Relaxed structures: P42/mnm IrO2(110) on Fm-3m ThN(111)

4 cells of IrO2(110) on 7 of ThN(111), with [001] along [1-21]; the film is strained by +1.0% and +0.0% in the plane and +0.1% along its normal. The learned potential PET-MAD placed the film on the substrate, for up to three pairs of terminations. DFT then relaxed up to 6 Å on each side of the interface, with the rest of the substrate held and the rest of the film rigid, and the same atoms of each slab alone.

The interface (32 Ir, 28 N, 64 O and 28 Th atoms), relaxed in r2SCAN+rVV10:
152
Lattice="0 6.3202 0 -12.7715 -3.1601 0 0 0 38.4" pbc="T T F"
N -10.953 -2.106 7.675
N -9.128 1.055 7.675
N -5.479 1.055 7.675
N -1.83 1.055 7.675
N -7.304 4.215 7.675
N -3.655 4.215 7.675
N -0.006 4.215 7.675
Th -10.95 0.002 8.439
Th -7.301 0.002 8.439
Th -3.652 0.002 8.439
Th -0.003 0.002 8.439
Th -9.125 3.162 8.439
Th -5.476 3.162 8.439
Th -1.827 3.162 8.439
N -9.123 -1.052 10.308
N -5.474 -1.052 10.308
N -10.948 2.108 10.308
N -7.299 2.108 10.308
N -3.65 2.108 10.308
N -0.001 2.108 10.308
N -1.825 5.268 10.308
Th -10.949 -2.106 11.556
Th -9.125 1.054 11.556
Th -5.476 1.054 11.556
Th -1.827 1.054 11.556
Th -7.3 4.214 11.556
Th -3.651 4.214 11.556
Th -0.002 4.214 11.556
N -3.649 -0.002 12.938
N -10.933 -0.003 13.019
N -7.329 0.005 12.992
N -12.745 3.165 12.993
N -9.145 3.158 13.021
N -5.488 3.159 12.99
N -1.811 3.159 12.992
Th -5.493 -1.058 14.529
Th -3.652 2.129 14.501
Th -1.802 5.263 14.533
Th -9.129 -1.051 14.599
Th -10.946 2.108 14.599
Th -7.3 2.095 14.551
Th -0.001 2.095 14.556
N -3.651 4.147 15.935
N -7.272 4.177 16.027
N -0.023 4.179 16.027
N -10.907 -2.135 16.117
N -9.156 1.025 16.122
N -5.487 1.157 16.078
N -1.808 1.161 16.078
Th -3.647 0.025 17.246
Th -11.176 0.018 17.629
Th -7.237 0.041 17.579
Th -0.062 0.041 17.581
Th -8.896 3.179 17.627
Th -5.431 3.227 17.601
Th -1.869 3.228 17.602
O -3.65 1.751 18.728
O -3.65 4.729 18.789
O -9.972 -1.486 18.888
O -10.098 1.674 18.888
O -5.618 0.076 19.635
O -1.68 0.076 19.635
O -8.071 0.086 19.846
O -11.998 3.246 19.847
Ir -6.869 -1.521 19.877
Ir -6.866 1.684 19.859
Ir -0.432 1.684 19.861
O -5.631 3.243 19.938
O -1.666 3.243 19.939
Ir -0.429 4.799 19.879
O -11.968 0.073 20.022
O -8.101 3.233 20.021
Ir -3.649 0.078 20.092
Ir -9.993 0.089 20.225
Ir -10.076 3.249 20.225
Ir -3.649 3.233 20.164
O -3.647 1.634 21.328
O -3.647 4.835 21.327
O -9.998 -1.493 21.394
O -10.068 1.667 21.394
O -6.824 -1.482 22.06
O -6.817 1.635 22.057
O -0.477 1.635 22.058
O -0.473 4.838 22.06
Ir -10.031 -1.497 23.317
O -11.265 0.079 23.301
O -8.801 0.084 23.299
Ir -6.834 0.078 23.274
O -4.874 0.076 23.288
O -2.421 0.076 23.288
Ir -0.461 0.079 23.274
Ir -10.036 1.663 23.317
Ir -3.648 1.651 23.286
O -11.266 3.244 23.297
O -8.802 3.239 23.302
Ir -6.833 3.237 23.264
O -4.873 3.237 23.269
O -2.422 3.237 23.27
Ir -0.462 3.237 23.264
Ir -3.648 4.822 23.287
O -6.841 -1.502 24.488
O -6.841 1.658 24.488
O -0.455 1.658 24.488
O -0.455 4.818 24.488
O -10.035 -1.502 25.233
O -10.035 1.658 25.233
O -3.649 1.658 25.233
O -3.649 4.818 25.233
Ir -6.843 -1.5 26.456
O -12.001 0.079 26.456
Ir -10.036 0.078 26.451
O -8.072 0.079 26.463
O -5.615 0.079 26.456
Ir -3.65 0.078 26.451
O -1.686 0.079 26.463
Ir -6.843 1.66 26.456
Ir -0.457 1.66 26.456
O -12.001 3.24 26.456
Ir -10.036 3.238 26.451
O -8.072 3.239 26.463
O -5.615 3.24 26.456
Ir -3.65 3.238 26.451
O -1.686 3.239 26.463
Ir -0.457 4.82 26.456
O -10.049 -1.501 27.65
O -10.049 1.659 27.65
O -3.663 1.659 27.65
O -3.663 4.819 27.65
O -6.836 -1.498 28.401
O -6.836 1.662 28.401
O -0.451 1.662 28.401
O -0.451 4.822 28.401
Ir -10.031 -1.498 29.566
Ir -10.031 1.662 29.566
Ir -3.645 1.663 29.566
Ir -3.645 4.823 29.566
O -11.248 0.081 29.7
O -8.814 0.082 29.687
Ir -6.837 0.083 29.652
O -4.863 0.081 29.7
O -2.428 0.082 29.687
Ir -0.452 0.083 29.652
O -11.248 3.241 29.7
O -8.814 3.242 29.687
Ir -6.837 3.243 29.652
O -4.863 3.241 29.7
O -2.428 3.242 29.687
Ir -0.452 3.243 29.652
O -6.851 -1.497 30.797
O -6.851 1.663 30.797
O -0.466 1.663 30.797
O -0.466 4.823 30.797

The strained slab of P42/mnm IrO2(110) alone (32 Ir and 64 O atoms), relaxed in r2SCAN+rVV10:
96
Lattice="0 6.3202 0 -12.7715 -3.1601 0 0 0 25.6" pbc="T T F"
O -10.026 -1.499 6.873
O -10.026 1.662 6.873
O -3.64 1.662 6.873
O -3.64 4.822 6.874
O -11.995 0.081 8.019
Ir -10.024 0.081 8.035
O -8.054 0.082 8.018
O -5.609 0.082 8.019
Ir -3.638 0.082 8.035
O -1.668 0.081 8.018
O -11.995 3.242 8.019
Ir -10.024 3.242 8.036
O -8.054 3.241 8.018
O -5.609 3.242 8.019
Ir -3.638 3.242 8.036
O -1.668 3.242 8.018
Ir -6.831 -1.498 8.115
Ir -6.831 1.662 8.115
Ir -0.445 1.662 8.115
Ir -0.445 4.822 8.115
O -10.025 -1.498 9.265
O -10.025 1.661 9.265
O -3.639 1.661 9.265
O -3.639 4.822 9.265
O -6.839 -1.499 10.02
O -6.839 1.661 10.02
O -0.454 1.661 10.02
O -0.453 4.821 10.02
Ir -10.027 -1.499 11.21
O -11.251 0.082 11.21
O -8.804 0.08 11.212
Ir -6.835 0.08 11.22
O -4.866 0.082 11.209
O -2.418 0.08 11.212
Ir -0.449 0.081 11.22
Ir -10.027 1.661 11.209
Ir -3.642 1.661 11.21
O -11.252 3.242 11.21
O -8.803 3.24 11.213
Ir -6.835 3.241 11.22
O -4.866 3.242 11.21
O -2.417 3.24 11.213
Ir -0.449 3.241 11.22
Ir -3.642 4.821 11.209
O -6.833 -1.5 12.428
O -6.833 1.661 12.428
O -0.448 1.661 12.428
O -0.448 4.821 12.428
O -10.027 -1.499 13.172
O -10.027 1.661 13.172
O -3.642 1.661 13.172
O -3.642 4.821 13.172
Ir -6.835 -1.497 14.396
O -11.993 0.082 14.397
Ir -10.028 0.081 14.391
O -8.064 0.082 14.403
O -5.608 0.082 14.397
Ir -3.643 0.081 14.391
O -1.679 0.082 14.403
Ir -6.835 1.663 14.396
Ir -0.449 1.663 14.396
O -11.993 3.243 14.397
Ir -10.028 3.241 14.391
O -8.064 3.242 14.403
O -5.608 3.243 14.397
Ir -3.643 3.241 14.391
O -1.679 3.242 14.403
Ir -0.449 4.823 14.396
O -10.041 -1.498 15.59
O -10.041 1.662 15.59
O -3.656 1.662 15.59
O -3.656 4.822 15.59
O -6.829 -1.495 16.341
O -6.829 1.665 16.341
O -0.443 1.665 16.341
O -0.443 4.825 16.341
Ir -10.023 -1.495 17.506
Ir -10.023 1.665 17.506
Ir -3.638 1.665 17.506
Ir -3.638 4.825 17.506
O -11.241 0.084 17.64
O -8.806 0.085 17.627
Ir -6.83 0.086 17.592
O -4.855 0.084 17.64
O -2.421 0.085 17.627
Ir -0.444 0.086 17.592
O -11.241 3.244 17.64
O -8.806 3.245 17.627
Ir -6.83 3.246 17.592
O -4.855 3.244 17.64
O -2.421 3.245 17.627
Ir -0.444 3.246 17.592
O -6.844 -1.494 18.737
O -6.844 1.666 18.737
O -0.458 1.666 18.737
O -0.458 4.826 18.737
